Relaxed structures: LaZnAs

In LaZnAs, a fraction x of the As atoms was replaced by P. Every composition used one cell of 12 atoms with 4 of these sites, and the atoms and the lattice relaxed.

LaZnAs (Cmcm), relaxed in r2SCAN:
{"group": "Cmcm", "cell": {"a": 4.222, "b": 7.302, "c": 8.774}, "sites": [["As", "4c", 0, 0.3331, 0.75], ["La", "4a", 0, 0, 0], ["Zn", "4c", 0, 0.3334, 0.25]]}

LaZnAs (Cmcm), relaxed in PBEsol:
{"group": "Cmcm", "cell": {"a": 4.197, "b": 7.273, "c": 8.533}, "sites": [["As", "4c", 0, 0.3331, 0.75], ["La", "4a", 0, 0, 0], ["Zn", "4c", 0, 0.3336, 0.25]]}

LaZnAs (Cmcm), relaxed in HSE06:
{"group": "Cmcm", "cell": {"a": 4.23, "b": 7.313, "c": 8.719}, "sites": [["As", "4c", 0, 0.333, 0.75], ["La", "4a", 0, 0, 0], ["Zn", "4c", 0, 0.3335, 0.25]]}

La4Zn4As3P (Imm2), relaxed in PBEsol:
{"group": "Imm2", "cell": {"a": 4.157, "b": 17.09, "c": 7.2}, "sites": [["As", "2a", 0, 0, 0.6656], ["As", "4d", 0, 0.2505, 0.333], ["La", "4d", 0, 0.1238, 0.0022], ["La", "4d", 0, 0.3765, 0.9975], ["P", "2b", 0, 0.5, 0.6687], ["Zn", "2a", 0, 0, 0.3252], ["Zn", "2b", 0, 0.5, 0.3424], ["Zn", "4d", 0, 0.2496, 0.6663]]}

La4Zn4As3P (Imm2), relaxed in HSE06:
{"group": "Imm2", "cell": {"a": 4.188, "b": 17.45, "c": 7.246}, "sites": [["As", "2a", 0, 0, 0.666], ["As", "4d", 0, 0.2504, 0.3329], ["La", "4d", 0, 0.1238, 0.0021], ["La", "4d", 0, 0.3765, 0.9976], ["P", "2b", 0, 0.5, 0.6686], ["Zn", "2a", 0, 0, 0.3257], ["Zn", "2b", 0, 0.5, 0.3419], ["Zn", "4d", 0, 0.2495, 0.6663]]}

La2Zn2AsP (C2/m), relaxed in PBEsol:
{"group": "C2/m", "cell": {"a": 18.537, "b": 4.114, "c": 7.128, "beta": 112.6}, "sites": [["As", "4i", 0.1256, 0.5, 0.9599], ["La", "2a", 0, 0, 0], ["La", "2d", 0, 0.5, 0.5], ["La", "4i", 0.2497, 0, 0.2541], ["P", "4i", 0.1247, 0, 0.4558], ["Zn", "4i", 0.1244, 0.5, 0.299], ["Zn", "4i", 0.1253, 0, 0.7827]]}

La2Zn2AsP (C2/m), relaxed in HSE06:
{"group": "C2/m", "cell": {"a": 18.877, "b": 4.148, "c": 7.176, "beta": 112.33}, "sites": [["As", "4i", 0.1261, 0.5, 0.9601], ["La", "2a", 0, 0, 0], ["La", "2d", 0, 0.5, 0.5], ["La", "4i", 0.2498, 0, 0.254], ["P", "4i", 0.1255, 0, 0.4567], ["Zn", "4i", 0.1238, 0.5, 0.298], ["Zn", "4i", 0.1244, 0, 0.7824]]}

La4Zn4AsP3 (Imm2), relaxed in PBEsol:
{"group": "Imm2", "cell": {"a": 4.075, "b": 17.124, "c": 7.061}, "sites": [["As", "2b", 0, 0.5, 0.3346], ["La", "4d", 0, 0.1263, 0.0021], ["La", "4d", 0, 0.3735, 0.9981], ["P", "2a", 0, 0, 0.3311], ["P", "4d", 0, 0.2496, 0.667], ["Zn", "2a", 0, 0, 0.6575], ["Zn", "2b", 0, 0.5, 0.6749], ["Zn", "4d", 0, 0.2505, 0.3337]]}

La4Zn4AsP3 (Imm2), relaxed in HSE06:
{"group": "Imm2", "cell": {"a": 4.109, "b": 17.459, "c": 7.111}, "sites": [["As", "2b", 0, 0.5, 0.6657], ["La", "4d", 0, 0.1263, 0.9981], ["La", "4d", 0, 0.3734, 0.0018], ["P", "2a", 0, 0, 0.6687], ["P", "4d", 0, 0.2497, 0.3329], ["Zn", "2a", 0, 0, 0.3419], ["Zn", "2b", 0, 0.5, 0.3255], ["Zn", "4d", 0, 0.2504, 0.6664]]}

LaZnP (Cmcm), relaxed in r2SCAN:
{"group": "Cmcm", "cell": {"a": 4.058, "b": 7.024, "c": 8.806}, "sites": [["La", "4a", 0, 0, 0], ["P", "4c", 0, 0.333, 0.75], ["Zn", "4c", 0, 0.3335, 0.25]]}

LaZnP (Cmcm), relaxed in PBEsol:
{"group": "Cmcm", "cell": {"a": 4.036, "b": 6.99, "c": 8.567}, "sites": [["La", "4a", 0, 0, 0], ["P", "4c", 0, 0.3331, 0.75], ["Zn", "4c", 0, 0.3336, 0.25]]}

LaZnP (Cmcm), relaxed in HSE06:
{"group": "Cmcm", "cell": {"a": 4.068, "b": 7.044, "c": 8.735}, "sites": [["La", "4a", 0, 0, 0], ["P", "4c", 0, 0.3332, 0.75], ["Zn", "4c", 0, 0.3335, 0.25]]}
